Relaxed point defects in TiSi8N16Ge3 (Pm)

Each is one defect in a periodic cell, named by the atoms that it adds and removes. Nearby atoms may have rearranged, and its site needn't be the most stable one. Unless it was free, the lattice is the bulk crystal's, which may come from another functional.

One Si vacancy (Ge12N64Si31Ti4, charge -3, atomic moments summing to 0.7 μB), relaxed in r2SCAN:
111
Lattice="3.9092 5.9334 -6.6983 3.9092 -5.9334 -6.6983 -11.77 0 -6.7018" pbc="T T T"
Si -3.638 0.056 -17.319
N -3.881 -0.054 -15.584
N 3.895 0.003 -15.609
N -1.067 0.005 -15.386
N -6.652 1.489 -15.416
Ti -5.646 -2.955 -14.972
Ti -5.652 -0.031 -14.871
Si 2.304 0.015 -14.939
Ti -5.652 3.011 -14.867
Si 5.319 -0.002 -14.628
Si -2.568 -2.967 -14.511
Si -2.56 -0.007 -14.508
Si -2.561 2.971 -14.509
N -2.512 -1.481 -13.573
N -2.556 1.483 -13.57
N -5.346 -2.721 -13.267
N 2.524 0.001 -13.215
N -5.416 0.034 -12.974
N -5.417 2.92 -12.97
Si 2.503 -1.486 -12.307
Si 2.527 1.482 -12.285
Si -5.396 -1.507 -12.158
Si -5.396 4.46 -12.157
Si -5.386 1.477 -12.088
Si -2.346 -4.451 -11.885
Si -2.368 -1.499 -11.86
Si -2.379 1.481 -11.85
Si -2.369 4.462 -11.86
Ge 5.574 -1.481 -11.833
Ge 5.616 1.483 -11.838
N -1.531 -2.967 -11.427
N 1.05 -1.481 -11.375
N -1.563 -0.004 -11.406
N 1.056 1.482 -11.371
N -1.565 2.967 -11.406
N 6.505 -0.015 -11.324
N -3.91 -4.484 -11.187
N -3.944 -1.557 -11.157
N 3.819 -1.495 -11.222
N 3.855 1.482 -11.192
N -3.945 4.511 -11.156
N -6.781 -1.496 -11.106
N -6.794 1.481 -11.101
N -3.94 1.478 -11.125
N -6.78 4.459 -11.103
N -6.839 -4.45 -11.003
Ge 0.178 0 -10.762
Ge 0.176 2.964 -10.763
Ge 0.188 -2.965 -10.748
Si -7.549 -3.024 -10.621
Si -7.56 -0.017 -10.629
Si -7.56 2.98 -10.628
Si 3.559 -1.479 -9.515
Si 3.596 1.485 -9.479
Ge -4.176 -4.451 -9.387
Ge -4.136 -1.496 -9.327
Ge -4.129 1.482 -9.295
Ge -4.136 4.461 -9.325
N 2.709 -2.955 -9.066
N 2.729 0.009 -9.054
N 2.727 2.96 -9.056
N -0.014 -2.969 -8.912
N -7.791 -2.913 -8.885
N -7.726 0.004 -8.95
N -0.003 0 -8.921
N -7.728 2.958 -8.948
N -0.004 2.968 -8.922
N 5.101 -1.431 -8.849
N -4.978 -2.973 -8.691
N -2.39 -1.488 -8.667
N -4.963 -0.01 -8.689
N -2.379 1.483 -8.67
N -4.964 2.975 -8.691
N -2.39 4.454 -8.666
N -2.418 -4.451 -8.639
Ti -9.556 -0.01 -8.285
Si -1.588 -0.005 -8.251
Si -1.605 -2.983 -8.242
Si -1.588 2.971 -8.25
Si 1.41 -2.963 -7.93
Si 1.416 0.003 -7.933
Si 1.415 2.966 -7.934
Si -6.477 -0.002 -7.813
N 1.473 -4.449 -7.008
N 1.47 -1.477 -7.007
N 1.473 1.485 -7.003
N 1.47 4.445 -7.007
N -6.421 -1.488 -6.874
N -6.409 1.483 -6.897
N -9.261 -0.279 -6.587
N -1.388 -2.971 -6.518
N -1.402 0.001 -6.53
N -1.4 2.964 -6.529
Si -1.411 -1.483 -5.612
Si -1.405 1.482 -5.603
Ge 1.662 -1.487 -5.135
Ge 1.664 1.483 -5.13
N -2.862 -1.487 -4.678
N -5.443 -0.002 -4.727
N -2.856 1.482 -4.669
N 2.596 -2.952 -4.629
N 2.603 0 -4.635
N 2.605 2.965 -4.636
N -0.095 -1.473 -4.528
N -0.086 1.481 -4.512
Ge -3.723 -0.003 -4.048
Si -0.353 -1.487 -2.821
Si -0.348 1.484 -2.792
N -1.201 -0.01 -2.368
N 1.192 -1.531 -2.167
N 1.143 1.487 -2.06

One Ge vacancy (Ge11N64Si32Ti4, charge -4), loosely relaxed in r2SCAN:
111
Lattice="3.9092 5.9334 -6.6983 3.9092 -5.9334 -6.6983 -11.77 0 -6.7018" pbc="T T T"
Si -3.674 -0.01 -17.406
N -3.823 -0.011 -15.679
N 3.904 0.002 -15.564
N -1.061 0 -15.482
Ti -5.609 -2.964 -15.343
Ti -5.654 0 -15.012
Ti -5.651 2.965 -15.011
Si 2.311 0.001 -14.926
Si -2.522 -0.008 -14.564
Si -2.521 2.973 -14.564
Si -2.435 -2.979 -14.496
Si 5.317 -0.029 -14.543
N -2.472 -1.473 -13.599
N -2.522 1.483 -13.627
N -5.37 -2.962 -13.218
N 2.475 -0.001 -13.2
N -5.379 0.001 -13.109
N -5.379 2.96 -13.108
Si -5.385 -4.452 -12.333
Si -5.365 -1.531 -12.262
Si 2.491 -1.499 -12.271
Si 2.484 1.482 -12.272
Si -5.365 4.493 -12.26
Si -5.378 1.48 -12.194
Si -2.35 -1.477 -11.871
Si -2.349 1.482 -11.892
Si -2.35 4.44 -11.871
Si -2.35 -4.451 -11.846
Ge 5.549 1.483 -11.804
Ge 5.558 -1.634 -11.744
N -1.575 -2.953 -11.369
N -1.547 0.007 -11.425
N -1.547 2.957 -11.425
N -3.97 -4.453 -11.252
N 1.033 -1.487 -11.34
N 6.457 -0.016 -11.283
N 1.031 1.482 -11.339
N -6.794 -4.453 -11.239
N -6.754 -1.497 -11.211
N -3.948 -1.479 -11.231
N 3.798 -1.469 -11.168
N -6.788 1.482 -11.201
N -3.938 1.481 -11.214
N 3.802 1.481 -11.177
N -3.947 4.44 -11.231
N -6.756 4.459 -11.21
N -9.213 -0.14 -10.777
N -9.215 3.1 -10.78
Si -7.582 -2.961 -10.709
Ge 0.179 -2.975 -10.715
Ge 0.182 -0.006 -10.703
Ge 0.181 2.969 -10.702
Si -7.546 -0.016 -10.622
Si -7.548 2.98 -10.62
Si 3.499 -1.482 -9.473
Si 3.499 1.482 -9.475
Ge -4.125 -4.451 -9.419
Ge -4.099 -1.489 -9.395
Ge -4.068 1.482 -9.37
Ge -4.099 4.454 -9.394
N -7.73 -2.956 -8.982
N 2.713 -2.951 -8.958
N 2.694 -0.004 -9.036
N 2.695 2.968 -9.035
N -0.005 -2.97 -8.866
N -7.58 0.035 -8.913
N -0.015 -0.04 -8.884
N -7.578 2.932 -8.912
N -0.016 3.006 -8.883
N -4.969 -2.968 -8.784
N 5.081 1.484 -8.773
N -2.405 -4.451 -8.689
N -2.388 -1.494 -8.69
N 5.042 -1.433 -8.722
N -4.883 -0.002 -8.716
N -2.353 1.482 -8.701
N -4.882 2.967 -8.715
N -2.388 4.459 -8.689
Ti -9.515 -0.011 -8.645
Si -1.597 -2.97 -8.229
Si -1.587 -0.007 -8.217
Si -1.588 2.971 -8.217
Si 1.408 -2.939 -7.846
Si -6.345 0.011 -7.799
Si 1.406 0.072 -7.846
Si 1.406 2.895 -7.846
N 1.439 -4.45 -6.954
N 1.489 1.484 -7.008
N -6.382 -1.495 -6.901
N 1.48 -1.444 -6.923
N -6.317 1.482 -6.862
N 1.48 4.41 -6.922
N -1.435 -2.97 -6.503
N -9.28 -0.01 -6.518
N -1.45 -0.011 -6.507
N -1.45 2.973 -6.507
Si -1.418 -1.472 -5.573
Si -1.381 1.481 -5.534
Ge 1.647 -1.336 -5.048
N -5.485 -0.016 -4.672
N -2.975 1.481 -4.742
N 2.549 -2.951 -4.585
N -2.876 -1.484 -4.641
N -0.112 -1.503 -4.47
N -0.197 1.48 -4.435
Ge -3.731 0.004 -4.017
Si -0.41 -1.489 -2.775
Si -0.393 1.482 -2.825
N -1.196 -0.019 -2.258
N 1.133 -1.538 -2.024
N 1.139 1.478 -1.998

One Ge vacancy (Ge11N64Si32Ti4, charge -3, atomic moments summing to 0.7 μB), loosely relaxed in r2SCAN:
111
Lattice="3.9092 5.9334 -6.6983 3.9092 -5.9334 -6.6983 -11.77 0 -6.7018" pbc="T T T"
Si -3.68 -0.008 -17.4
N -3.827 -0.01 -15.674
N 3.897 0.003 -15.572
N -1.065 0 -15.471
Ti -5.594 -2.953 -15.31
Ti -5.648 0.004 -14.999
Ti -5.649 2.962 -14.999
Si 2.307 0 -14.925
Si -2.528 -0.008 -14.554
Si 5.309 -0.027 -14.559
Si -2.528 2.973 -14.555
Si -2.439 -2.979 -14.489
N -2.478 -1.474 -13.592
N -2.527 1.483 -13.62
N -5.381 -2.963 -13.209
N 2.494 -0.008 -13.196
N -5.387 0.001 -13.099
N -5.388 2.961 -13.098
Si -5.392 -4.453 -12.316
Si 2.492 -1.503 -12.278
Si 2.493 1.48 -12.276
Si -5.372 -1.528 -12.248
Si -5.382 1.481 -12.182
Si -5.373 4.491 -12.248
Si -2.356 -1.474 -11.866
Si -2.354 1.482 -11.888
Si -2.357 4.437 -11.866
Si -2.356 -4.452 -11.838
Ge 5.591 -1.641 -11.766
Ge 5.564 1.482 -11.821
N -1.574 -2.953 -11.37
N 1.037 -1.491 -11.351
N -1.547 0.007 -11.421
N 1.039 1.481 -11.352
N -1.547 2.956 -11.421
N 6.453 -0.021 -11.296
N -6.797 -4.451 -11.225
N -3.973 -4.453 -11.245
N 3.809 -1.567 -11.176
N -6.76 -1.497 -11.197
N -3.951 -1.483 -11.223
N -6.786 1.482 -11.184
N -3.94 1.481 -11.206
N 3.816 1.48 -11.183
N -3.952 4.443 -11.223
N -6.761 4.462 -11.197
N -9.217 -0.125 -10.787
N -9.218 3.084 -10.792
Si -7.59 -2.961 -10.702
Ge 0.17 -2.969 -10.717
Ge 0.184 -0.005 -10.717
Ge 0.183 2.967 -10.715
Si -7.55 -0.013 -10.613
Si -7.552 2.977 -10.614
Si 3.516 -1.483 -9.472
Si 3.509 1.482 -9.477
Ge -4.134 -4.451 -9.412
Ge -4.109 -1.489 -9.389
Ge -4.076 1.482 -9.366
Ge -4.108 4.453 -9.389
N 2.703 -0.009 -9.059
N 2.702 2.974 -9.06
N -7.737 -2.957 -8.976
N 2.708 -2.958 -8.987
N -0.012 -2.97 -8.873
N -7.584 0.033 -8.903
N -0.007 -0.044 -8.897
N -7.585 2.936 -8.904
N -0.007 3.01 -8.896
N -4.974 -2.968 -8.772
N 5.086 1.484 -8.775
N -2.41 -4.452 -8.678
N -2.393 -1.494 -8.682
N 5.049 -1.434 -8.72
N -4.885 -0.001 -8.704
N -2.354 1.482 -8.693
N -4.885 2.965 -8.704
N -2.393 4.457 -8.681
Ti -9.504 -0.017 -8.618
Si -1.602 -2.97 -8.227
Si -1.58 -0.01 -8.24
Si -1.58 2.973 -8.24
Si 1.399 -2.939 -7.86
Si 1.416 0.074 -7.862
Si 1.417 2.892 -7.862
Si -6.348 0.012 -7.789
N 1.455 -4.45 -6.974
N 1.487 1.483 -7.022
N -6.387 -1.494 -6.893
N 1.49 -1.447 -6.943
N -6.324 1.483 -6.853
N 1.493 4.415 -6.944
N -1.417 -2.965 -6.499
N -9.29 -0.009 -6.512
N -1.442 -0.004 -6.515
N -1.439 2.965 -6.514
Si -1.419 -1.47 -5.581
Si -1.451 1.481 -5.591
Ge 1.678 -1.328 -5.068
N -2.874 -1.481 -4.653
N -5.484 -0.018 -4.673
N -2.964 1.48 -4.724
N 2.544 -2.947 -4.6
N -0.103 -1.409 -4.479
N -0.198 1.47 -4.441
Ge -3.74 -0.002 -4.02
Si -0.395 -1.486 -2.775
Si -0.383 1.484 -2.744
N -1.201 -0.009 -2.292
N 1.138 -1.534 -2.023
N 1.148 1.483 -1.995

One interstitial N atom (Ge12N65Si32Ti4, charge +1), loosely relaxed in r2SCAN:
113
Lattice="3.9092 5.9334 -6.6983 3.9092 -5.9334 -6.6983 -11.77 0 -6.7018" pbc="T T T"
Si -3.644 0.005 -17.454
N -3.716 0.204 -15.671
N -3.717 2.762 -15.671
N -3.847 -2.88 -15.649
N 3.91 -0.002 -15.603
N -4.375 1.484 -15.611
N -1.017 0.001 -15.457
Ti -5.673 -2.941 -15.016
Ti -5.736 0.088 -14.982
Ti -5.736 2.879 -14.978
Si 2.325 -0.002 -14.938
Si 5.314 0.004 -14.606
Si -2.528 -2.957 -14.545
Si -2.395 0.012 -14.47
Si -2.395 2.956 -14.471
N -2.526 -1.475 -13.61
N -2.486 1.484 -13.572
N 2.513 0.001 -13.215
N -5.411 -2.958 -13.115
N -5.42 0.002 -13.091
N -5.419 2.963 -13.089
Si 2.483 -1.486 -12.3
Si 2.49 1.481 -12.29
Si -5.346 -4.452 -12.227
Si -5.36 -1.483 -12.196
Si -5.378 1.482 -12.172
Si -5.361 4.448 -12.194
Si -2.349 -4.452 -11.902
Si -2.35 -1.487 -11.871
Si -2.351 4.451 -11.871
Ge 5.543 -1.491 -11.827
Si -2.355 1.483 -11.833
Ge 5.536 1.483 -11.81
N -1.549 -2.973 -11.444
N 1.043 -1.487 -11.358
N -1.553 -0.006 -11.418
N -1.552 2.971 -11.417
N -6.793 -4.451 -11.256
N 1.049 1.482 -11.347
N -3.941 -4.452 -11.226
N -6.784 -1.487 -11.175
N -3.945 -1.49 -11.211
N 3.813 -1.488 -11.199
N 6.461 -0.005 -11.219
N -3.954 1.482 -11.195
N 3.812 1.481 -11.164
N -6.785 4.452 -11.174
N -3.945 4.452 -11.21
N -6.791 1.482 -11.141
Si -7.553 -2.973 -10.757
Ge 0.18 -2.971 -10.747
Si -7.578 -0.006 -10.659
Ge 0.184 -0.004 -10.736
Si -7.577 2.971 -10.658
Ge 0.185 2.967 -10.734
Si 3.508 -1.482 -9.507
Si 3.422 1.482 -9.479
Ge -4.072 -4.451 -9.39
Ge -4.096 -1.474 -9.373
Ge -4.13 1.483 -9.357
Ge -4.095 4.439 -9.373
N 2.647 -0.029 -9.071
N 2.647 2.994 -9.071
N 2.738 -2.975 -9.015
N -7.758 -0.087 -8.952
N -0.001 -2.963 -8.905
N -0.033 0.005 -8.902
N -0.031 2.963 -8.9
N -4.927 -2.97 -8.761
N 5.075 -1.443 -8.778
N -4.992 -0.007 -8.776
N -4.992 2.974 -8.775
N -2.369 -4.451 -8.697
N -2.389 -1.484 -8.684
N -2.413 1.483 -8.679
N -2.388 4.449 -8.683
N 4.815 1.484 -8.498
Ti -9.583 -0.028 -8.318
Si -1.585 -2.966 -8.24
Si -1.61 0.004 -8.237
Si -1.608 2.962 -8.237
Si 1.405 -2.97 -7.909
Si 1.37 -0.009 -7.911
Si 1.371 2.976 -7.91
Si -6.438 -0.01 -7.847
N 1.488 -4.449 -6.966
N 1.481 -1.489 -6.98
N 1.479 1.483 -6.995
N 1.482 4.456 -6.979
N -6.437 -1.492 -6.912
N -6.471 1.483 -6.935
N -1.397 -2.972 -6.516
N -1.406 0 -6.518
N -1.406 2.964 -6.518
N -9.321 -0.011 -6.417
Si -1.426 -1.484 -5.602
Si -1.418 1.482 -5.597
Ge 1.633 -1.48 -5.13
Ge 1.649 1.482 -5.143
N -2.867 -1.484 -4.66
N -5.457 0.002 -4.747
N 2.571 -0.004 -4.579
N -2.852 1.482 -4.644
N 2.572 2.966 -4.578
N 2.553 -2.964 -4.525
N -0.097 -1.482 -4.502
N -0.084 1.481 -4.503
Ge -3.728 0.001 -4.05
Si -0.402 -1.486 -2.81
Si -0.373 1.483 -2.807
N -1.172 0.007 -2.316
N 1.164 -1.528 -2.081
N 1.207 1.483 -2.105

One interstitial N atom (Ge12N65Si32Ti4, charge +3), loosely relaxed in r2SCAN:
113
Lattice="3.9092 5.9334 -6.6983 3.9092 -5.9334 -6.6983 -11.77 0 -6.7018" pbc="T T T"
Si -3.697 -0.01 -17.315
N -3.864 0.004 -15.6
N -6.624 -1.299 -15.48
N -1.088 -0.031 -15.461
N -6.271 2.943 -15.345
Ti -5.645 -2.836 -14.989
Si 2.347 -0.041 -14.957
Ti -5.638 0.198 -14.967
Si 5.323 0.008 -14.604
Si -2.536 -3.022 -14.516
Si -2.517 -0.056 -14.508
Si -2.31 2.827 -14.511
Ti -4.694 3.816 -14.518
N -2.563 -1.537 -13.603
N -2.501 1.41 -13.565
N 2.506 -0.03 -13.233
N -5.461 -2.983 -13.096
N -5.452 0.015 -13.083
N -5.359 2.976 -12.951
Si 2.491 -1.506 -12.295
Si 2.472 1.458 -12.347
Si -5.385 -4.494 -12.225
Si -5.385 -1.496 -12.181
Si -5.37 1.459 -12.101
Si -5.418 4.441 -12.024
Si -2.357 -4.506 -11.893
Si -2.355 -1.535 -11.878
Ge 5.567 1.494 -11.866
Ge 5.551 -1.47 -11.816
Si -2.352 1.419 -11.833
Si -2.386 4.387 -11.822
N -1.554 -3.026 -11.451
N -1.545 -0.059 -11.41
N -1.545 2.921 -11.435
N 1.057 -1.512 -11.349
N 1.099 1.457 -11.294
N 3.816 1.495 -11.254
N -6.786 -4.51 -11.192
N -3.964 -4.518 -11.247
N -6.803 -1.499 -11.158
N -3.958 -1.523 -11.217
N 3.822 -1.477 -11.187
N 6.453 0.022 -11.229
N -3.943 1.423 -11.15
N -6.816 1.438 -11.102
N -6.837 4.433 -11.083
N -3.962 4.459 -11.13
Ge 0.178 -2.995 -10.762
Si -7.547 -3.017 -10.703
Ge 0.188 -0.034 -10.744
Ge 0.183 2.937 -10.725
Si -7.596 -0.05 -10.617
Si -7.608 2.933 -10.618
Si 3.356 1.544 -9.625
Si 3.561 -1.421 -9.492
Ge -4.066 -4.529 -9.398
Ge -4.075 -1.512 -9.383
Ge -4.122 1.434 -9.312
Ge -4.114 4.406 -9.286
N 2.632 3.004 -9.055
N -7.543 -3.066 -8.962
N 2.755 -2.903 -9.01
N 2.757 0.056 -9.003
N 0.006 -2.973 -8.92
N -7.853 -0.199 -8.867
N 0.013 -0.001 -8.904
N 4.976 1.798 -8.854
N -7.771 2.889 -8.916
N -0.032 2.939 -8.891
N 0.027 5.895 -8.921
N -5.024 -0.072 -8.765
N -2.344 -4.504 -8.748
N -4.812 -3.023 -8.7
N -2.363 -1.497 -8.724
N -2.4 1.448 -8.671
N -4.993 2.916 -8.731
N -2.381 4.417 -8.685
Ti -9.739 0.099 -8.424
Si -1.588 -2.997 -8.283
Si -1.575 -0.025 -8.255
Si -1.61 2.933 -8.229
Si 1.405 -2.941 -7.924
Si 1.404 0.022 -7.903
Si 1.348 2.98 -7.877
Si -6.435 -0.062 -7.815
N 1.495 -4.433 -7.008
N 1.504 -1.459 -6.983
N 1.502 1.493 -6.962
N 1.493 4.465 -6.972
N -6.581 -1.603 -6.907
N -6.492 1.412 -6.919
N -1.433 -2.994 -6.556
N -9.397 -0.115 -6.484
N -1.409 -0.026 -6.53
N -1.397 2.943 -6.513
Si -1.437 -1.514 -5.642
Si -1.434 1.456 -5.613
Ge 1.655 -1.492 -5.144
Ge 1.626 1.493 -5.111
N -5.45 -0.065 -4.788
N 2.606 -2.969 -4.61
N -2.815 -1.518 -4.605
N -2.845 1.451 -4.631
N 2.554 2.97 -4.55
N -0.092 -1.512 -4.536
N -0.109 1.47 -4.507
N 2.48 -0.006 -4.391
Ge -3.731 -0.034 -4.066
Si -0.526 -1.488 -2.901
Si -0.415 1.55 -2.834
N -1.096 0.018 -2.279
N 1.139 -1.763 -2.121
N 1.166 1.624 -2.118

One interstitial N atom (Ge12N65Si32Ti4, charge -3), loosely relaxed in r2SCAN:
113
Lattice="3.9092 5.9334 -6.6983 3.9092 -5.9334 -6.6983 -11.77 0 -6.7018" pbc="T T T"
Si -3.671 -0.013 -17.274
N -3.929 -0.011 -15.589
N 3.912 0.004 -15.61
N -3.929 2.977 -15.589
N -1.103 -0.004 -15.357
Si 2.318 -0.007 -14.967
Ti -5.662 -2.938 -14.902
Ti -5.814 0.107 -14.861
Ti -5.812 2.854 -14.863
Si 5.325 0.03 -14.59
Si -2.545 -2.973 -14.485
Si -2.627 -0.005 -14.49
Si -2.627 2.969 -14.49
N -6.728 1.48 -13.827
N -2.554 -1.502 -13.554
N -2.581 1.482 -13.576
N 2.473 -0.02 -13.251
N -5.441 -2.999 -12.998
N -5.192 -0.154 -13.012
N -5.194 3.116 -13.015
Si -5.592 1.482 -12.409
Si 2.427 1.48 -12.372
Si 2.516 -1.482 -12.307
Si -5.396 -4.453 -12.085
Si -5.335 -1.523 -12.082
Si -5.336 4.484 -12.083
Ge 5.611 -1.484 -11.871
Si -2.454 1.482 -11.856
Si -2.372 -4.452 -11.824
Si -2.38 -1.497 -11.83
Si -2.381 4.459 -11.83
Ge 5.556 1.481 -11.594
N 6.623 -0.033 -11.487
N -1.536 -2.974 -11.402
N 1.064 -1.481 -11.362
N -1.595 0 -11.406
N 0.975 1.481 -11.443
N -1.594 2.963 -11.406
N 3.712 1.479 -11.307
N 3.854 -1.481 -11.214
N -4.036 1.481 -11.228
N -3.951 -4.453 -11.128
N -3.926 -1.573 -11.089
N -6.745 4.442 -11.05
N -3.927 4.533 -11.09
N -6.76 -4.452 -11.022
N -6.744 -1.479 -11.05
N -6.761 1.481 -11.048
Ge 0.148 -0.001 -10.782
Ge 0.149 2.964 -10.782
Ge 0.202 -2.971 -10.745
Si -7.58 -2.957 -10.577
Si -7.546 0.007 -10.594
Si -7.547 2.957 -10.594
Si 3.611 1.48 -9.587
Si 3.554 -1.487 -9.504
N 5.33 1.482 -9.523
Ge -4.168 1.482 -9.418
Ge -4.169 -4.452 -9.292
Ge -4.143 -1.494 -9.276
Ge -4.143 4.456 -9.277
N 2.757 0.017 -9.054
N 2.757 2.944 -9.054
N 2.723 -2.977 -9.05
N 0.002 -2.972 -8.911
N -7.77 0.009 -8.89
N -0.003 0.008 -8.935
N -7.77 2.955 -8.89
N -0.004 2.957 -8.935
N -2.4 -4.452 -8.684
N -5.012 -2.967 -8.658
N -2.385 -1.476 -8.672
N 5.066 -1.502 -8.739
N -4.978 0.009 -8.682
N -10.561 1.481 -8.746
N -2.413 1.482 -8.689
N -4.978 2.954 -8.682
N -2.385 4.439 -8.673
Si -1.591 -2.963 -8.268
Si -1.594 0.011 -8.255
Si -1.594 2.953 -8.255
Ti -9.571 -0.034 -8.203
Si 1.423 0.006 -7.951
Si 1.423 2.958 -7.952
Si 1.416 -3 -7.892
Si -6.455 0.003 -7.787
N 1.467 -1.471 -7.024
N 1.459 1.483 -7.011
N 1.467 4.434 -7.024
N 1.468 -4.451 -6.946
N -6.463 -1.468 -6.855
N -6.474 1.482 -6.85
N -1.436 -2.952 -6.553
N -1.381 0.003 -6.525
N -1.381 2.958 -6.526
N -9.351 0.027 -6.299
Si -1.392 -1.49 -5.609
Si -1.376 1.481 -5.595
Ge 1.702 -1.487 -5.173
Ge 1.705 1.481 -5.155
N 2.715 -2.938 -4.79
N -2.845 -1.489 -4.665
N -5.445 0.003 -4.705
N -2.832 1.481 -4.664
N 2.618 -0.003 -4.605
N 2.618 2.966 -4.606
N -0.054 -1.492 -4.515
N -0.044 1.48 -4.499
Ge -3.708 0 -4.048
Si -0.355 -1.486 -2.806
Si -0.341 1.48 -2.791
N -1.186 0.005 -2.351
N 1.157 -1.471 -2.04

One interstitial N atom (Ge12N65Si32Ti4, charge +2, atomic moments summing to 0.7 μB), loosely relaxed in r2SCAN:
113
Lattice="3.9092 5.9334 -6.6983 3.9092 -5.9334 -6.6983 -11.77 0 -6.7018" pbc="T T T"
Si -3.697 -0.011 -17.31
N -3.877 0.01 -15.6
N -6.637 -1.311 -15.479
N -1.091 -0.03 -15.448
N -6.211 2.955 -15.416
Ti -5.656 -2.843 -14.98
Si 2.348 -0.04 -14.956
Ti -5.67 0.207 -14.964
Si 5.324 0.009 -14.612
Si -2.548 -3.022 -14.513
Si -2.536 -0.051 -14.51
Si -2.313 2.834 -14.503
Ti -4.73 3.798 -14.536
N -2.572 -1.535 -13.599
N -2.502 1.411 -13.559
N 2.516 -0.029 -13.234
N -5.458 -2.987 -13.088
N -5.45 0.012 -13.072
N -5.364 2.972 -12.944
Si 2.496 -1.507 -12.299
Si 2.477 1.459 -12.339
Si -5.382 -4.508 -12.227
Si -5.386 -1.497 -12.178
Si -5.376 1.46 -12.103
Si -5.423 4.442 -12.032
Si -2.365 -4.504 -11.888
Si -2.363 -1.536 -11.874
Ge 5.564 1.494 -11.86
Ge 5.558 -1.471 -11.829
Si -2.36 1.419 -11.828
Si -2.394 4.39 -11.82
N -1.555 -3.025 -11.451
N 1.055 -1.512 -11.36
N -1.554 -0.062 -11.403
N -1.559 2.922 -11.422
N 6.465 0.017 -11.259
N 1.067 1.457 -11.34
N -6.78 -4.514 -11.187
N -3.965 -4.511 -11.233
N -6.8 -1.5 -11.155
N -3.961 -1.528 -11.207
N 3.827 -1.482 -11.195
N 3.814 1.492 -11.243
N -6.812 1.438 -11.09
N -3.948 1.419 -11.143
N -6.832 4.43 -11.07
N -3.967 4.46 -11.123
Ge 0.177 -2.994 -10.764
Ge 0.186 -0.033 -10.753
Si -7.539 -3.021 -10.692
Ge 0.18 2.937 -10.739
Si -7.594 -0.052 -10.611
Si -7.608 2.932 -10.616
Si 3.416 1.544 -9.588
Si 3.558 -1.423 -9.5
Ge -4.07 -4.527 -9.387
Ge -4.078 -1.51 -9.373
Ge -4.129 1.434 -9.308
Ge -4.121 4.408 -9.284
N 2.64 3.003 -9.072
N -7.514 -3.065 -8.959
N 2.737 -2.901 -9.028
N 2.754 0.055 -9.017
N 0.004 -2.973 -8.922
N -7.856 -0.21 -8.869
N 0.014 -0.001 -8.911
N -7.779 2.887 -8.915
N -0.03 2.939 -8.902
N 0.025 5.896 -8.927
N -5.027 -0.071 -8.752
N 4.994 1.773 -8.819
N -2.343 -4.503 -8.74
N -4.792 -3.021 -8.666
N -2.361 -1.497 -8.719
N -2.401 1.448 -8.669
N -4.994 2.917 -8.716
N -2.383 4.419 -8.682
Ti -9.764 0.078 -8.443
Si -1.588 -2.997 -8.276
Si -1.573 -0.024 -8.255
Si -1.607 2.934 -8.235
Si 1.403 -2.94 -7.924
Si 1.409 0.024 -7.911
Si 1.36 2.98 -7.898
Si -6.452 -0.067 -7.812
N 1.491 -4.434 -7.009
N 1.501 -1.457 -6.986
N 1.5 1.496 -6.974
N 1.491 4.463 -6.985
N -6.574 -1.599 -6.897
N -6.498 1.412 -6.914
N -1.416 -2.992 -6.552
N -9.382 -0.113 -6.466
N -1.399 -0.028 -6.531
N -1.395 2.943 -6.519
Si -1.426 -1.514 -5.632
Si -1.43 1.456 -5.618
Ge 1.658 -1.494 -5.14
Ge 1.631 1.492 -5.122
N -5.456 -0.061 -4.779
N 2.622 -2.971 -4.631
N -2.836 -1.517 -4.639
N -2.848 1.451 -4.643
N 2.562 2.969 -4.571
N -0.088 -1.509 -4.522
N -0.106 1.474 -4.515
N 2.493 -0.002 -4.417
Ge -3.732 -0.035 -4.073
Si -0.479 -1.484 -2.866
Si -0.417 1.553 -2.838
N -1.108 0.025 -2.294
N 1.136 -1.713 -2.071
N 1.149 1.633 -2.118
